Relaxed structures: Fm-3m TbAs(100) on P63/mmc AuSn(10-11)

5 cells of TbAs(100) on 3 of AuSn(10-11), with [031] along [1-10-1]; the film is strained by +3.4% and −0.1% in the plane and −0.2% along its normal. The learned potential PET-MAD placed the film on the substrate, for up to three pairs of terminations. DFT then relaxed up to 6 Å on each side of the interface, with the rest of the substrate held and the rest of the film rigid, and the same atoms of each slab alone.

The interface (20 As, 24 Au, 24 Sn and 20 Tb atoms), relaxed in r2SCAN+rVV10:
88
Lattice="-6.5014 -6.7296 0 6.5014 -6.7296 0 0 0 35.84" pbc="T T F"
Sn -4.331 -5.435 7.087
Sn 0.004 -5.435 7.087
Sn 4.338 -5.435 7.087
Au 0.009 -10.283 7.394
Au -2.158 -3.554 7.394
Au 2.176 -3.554 7.394
Sn -2.158 -8.651 7.465
Sn 2.177 -8.651 7.465
Sn 0.009 -1.921 7.465
Au 0.001 -12.888 8.812
Au -2.167 -6.159 8.812
Au 2.168 -6.159 8.812
Sn 0.002 -10.399 10.192
Sn -2.165 -3.669 10.192
Sn 2.17 -3.669 10.192
Au -2.166 -8.562 10.376
Au 2.168 -8.562 10.376
Au 0.001 -1.832 10.376
Sn -4.332 -6.694 10.586
Sn 0.002 -6.694 10.586
Sn 4.337 -6.694 10.586
Au -2.167 -10.917 11.96
Au 2.167 -10.917 11.96
Au 0 -4.187 11.96
Sn 2.21 -8.367 13.226
Sn -2.19 -8.366 13.27
Sn 0.019 -1.641 13.286
Au -4.31 -6.56 13.549
Au 0.012 -6.481 13.523
Au 4.314 -6.492 13.62
Sn 0.021 -11.442 13.679
Sn -2.188 -4.642 13.758
Sn 2.161 -4.642 13.759
Au 0.017 -8.866 14.911
Au 4.352 -8.889 15.071
Au 2.096 -2.297 15.146
Sn -4.325 -6.322 16.325
Sn 0.003 -6.067 16.269
Sn 4.258 -6.262 16.412
Au -0.096 -11.134 16.508
Sn -2.19 -9.391 16.712
Au -2.304 -4.423 16.745
Sn 2.077 -9.421 16.777
Sn -0.298 -2.589 17.297
Au 1.941 -4.131 17.463
Au -2.019 -6.99 17.834
Au 2.082 -6.923 17.842
Au -6.486 -6.727 17.944
Tb -1.05 -9.451 20.002
As 1.562 -8.153 20.041
Tb 0.26 -5.435 20.018
Tb -3.602 -4.141 19.987
As 2.895 -4.076 20.007
As 0.294 -12.141 20.116
Tb -4.91 -8.171 20.104
Tb 4.21 -6.791 20.096
As -1.054 -2.786 20.072
As -2.359 -6.772 20.26
As -1.017 -9.487 22.914
Tb 1.58 -8.132 22.939
As 4.177 -6.789 22.948
As 0.285 -5.444 22.927
As -3.627 -4.086 22.916
Tb 2.871 -4.102 22.929
Tb -1.022 -2.763 22.948
Tb 0.281 -12.173 22.958
As -4.928 -8.145 22.959
Tb -2.317 -6.793 23.003
As 0.277 -12.174 25.819
Tb -1.021 -9.483 25.849
Tb -4.922 -8.137 25.849
As 1.577 -8.136 25.819
As -2.323 -6.79 25.819
Tb 4.18 -6.791 25.849
Tb 0.28 -5.445 25.849
Tb -3.621 -4.099 25.849
As 2.878 -4.098 25.819
As -1.023 -2.752 25.819
Tb 0.275 -12.173 28.626
Tb 1.576 -8.135 28.626
Tb -2.325 -6.789 28.626
Tb 2.876 -4.097 28.626
Tb -1.025 -2.751 28.626
As -1.021 -9.482 28.766
As -4.922 -8.136 28.766
As 4.18 -6.79 28.766
As 0.279 -5.445 28.766
As -3.622 -4.099 28.766

The strained slab of Fm-3m TbAs(100) alone (20 As and 20 Tb atoms), relaxed in r2SCAN+rVV10:
40
Lattice="-6.5014 -6.7296 0 6.5014 -6.7296 0 0 0 22.4" pbc="T T F"
As 0.264 -12.164 6.824
As 1.565 -8.126 6.824
As -2.336 -6.78 6.824
As 2.865 -4.088 6.824
As -1.036 -2.743 6.824
Tb -1.039 -9.471 6.968
Tb -4.94 -8.125 6.968
Tb 4.162 -6.779 6.968
Tb 0.261 -5.433 6.968
Tb -3.64 -4.087 6.968
Tb 0.265 -12.165 9.738
Tb 1.565 -8.127 9.738
Tb -2.336 -6.781 9.738
Tb 2.865 -4.09 9.738
Tb -1.036 -2.744 9.738
As -1.037 -9.471 9.779
As -4.938 -8.126 9.779
As 4.164 -6.779 9.779
As 0.264 -5.434 9.779
As -3.637 -4.088 9.779
As 0.265 -12.167 12.629
As 1.565 -8.129 12.629
As -2.336 -6.783 12.629
As 2.866 -4.091 12.629
As -1.035 -2.746 12.629
Tb -1.033 -9.476 12.66
Tb -4.934 -8.13 12.66
Tb 4.168 -6.784 12.66
Tb 0.267 -5.438 12.66
Tb -3.634 -4.092 12.66
Tb 0.263 -12.166 15.436
Tb 1.563 -8.128 15.436
Tb -2.337 -6.782 15.436
Tb 2.864 -4.091 15.436
Tb -1.037 -2.745 15.436
As -1.034 -9.476 15.576
As -4.935 -8.13 15.576
As 4.167 -6.784 15.576
As 0.266 -5.438 15.576
As -3.634 -4.092 15.576

The interface (20 As, 24 Au, 24 Sn and 20 Tb atoms), relaxed in r2SCAN+rVV10:
88
Lattice="-6.5014 -6.7296 0 6.5014 -6.7296 0 0 0 35.84" pbc="T T F"
Au -4.337 -8.034 6.932
Au -0.002 -8.034 6.932
Au 4.332 -8.034 6.932
Sn -4.335 -5.537 7.726
Sn 0 -5.537 7.726
Sn 4.334 -5.537 7.726
Au 0 -10.588 8.041
Au -2.167 -3.858 8.041
Au 2.168 -3.858 8.041
Sn -2.168 -8.804 8.376
Sn 2.166 -8.804 8.376
Sn -0.001 -2.074 8.376
Au -0.004 -12.919 9.629
Au -2.171 -6.189 9.629
Au 2.163 -6.189 9.629
Sn 0.001 -10.412 10.957
Sn -2.166 -3.682 10.957
Sn 2.168 -3.682 10.957
Au -2.167 -8.571 11.174
Au 2.167 -8.571 11.174
Au 0 -1.841 11.174
Sn -4.335 -6.712 11.407
Sn -0.001 -6.712 11.407
Sn 4.333 -6.712 11.407
Au -2.167 -10.917 12.73
Au 2.167 -10.917 12.73
Au 0 -4.187 12.73
Sn 2.195 -8.333 14.009
Sn -2.177 -8.419 14.095
Sn 0.063 -1.693 14.092
Au -4.328 -6.6 14.293
Au 0.02 -6.502 14.312
Au 4.402 -6.506 14.342
Sn -2.172 -4.694 14.432
Sn 0.037 -11.376 14.471
Sn 2.183 -4.641 14.558
Au 0.043 -8.877 15.789
Au 4.361 -8.912 15.758
Au -4.263 -8.905 16.034
Au -1.937 -4.768 17.227
Au 0.319 -11.405 17.283
Sn 4.616 -6.394 17.331
Sn 0.116 -6.599 17.39
Au 2.292 -4.866 17.391
Sn -1.964 -9.731 17.497
Sn -4.11 -6.438 17.483
Sn 2.416 -9.535 17.569
Sn 0.058 -2.873 17.628
As 3.406 -9.122 20.2
As -0.464 -7.767 20.165
Tb 2.149 -6.415 20.206
Tb -1.777 -5.083 20.201
Tb 0.757 -10.504 20.281
As -4.366 -6.463 20.26
As 4.716 -5.104 20.328
As 0.848 -3.718 20.252
Tb -0.497 -0.995 20.295
Tb -3.078 -9.131 20.353
As 0.819 -10.466 23.14
Tb 3.4 -9.124 23.121
Tb -0.466 -7.751 23.111
Tb -4.37 -6.422 23.15
As 2.11 -6.424 23.118
As -1.782 -5.072 23.113
Tb 0.806 -3.736 23.136
As -0.484 -1.052 23.138
As -3.069 -9.115 23.164
Tb 4.712 -5.091 23.155
Tb 0.821 -10.464 26.039
Tb -3.079 -9.118 26.039
As 3.42 -9.117 26.008
As -0.481 -7.771 26.008
As -4.382 -6.425 26.008
Tb 2.122 -6.426 26.039
Tb -1.779 -5.08 26.039
As 4.72 -5.079 26.008
As 0.819 -3.733 26.008
Tb -0.479 -1.042 26.039
Tb 3.418 -9.116 28.815
Tb -0.483 -7.77 28.815
Tb -4.384 -6.424 28.815
Tb 4.718 -5.078 28.815
Tb 0.817 -3.732 28.815
As 0.821 -10.463 28.955
As -3.08 -9.117 28.955
As 2.121 -6.426 28.955
As -1.78 -5.08 28.955
As -0.48 -1.042 28.955
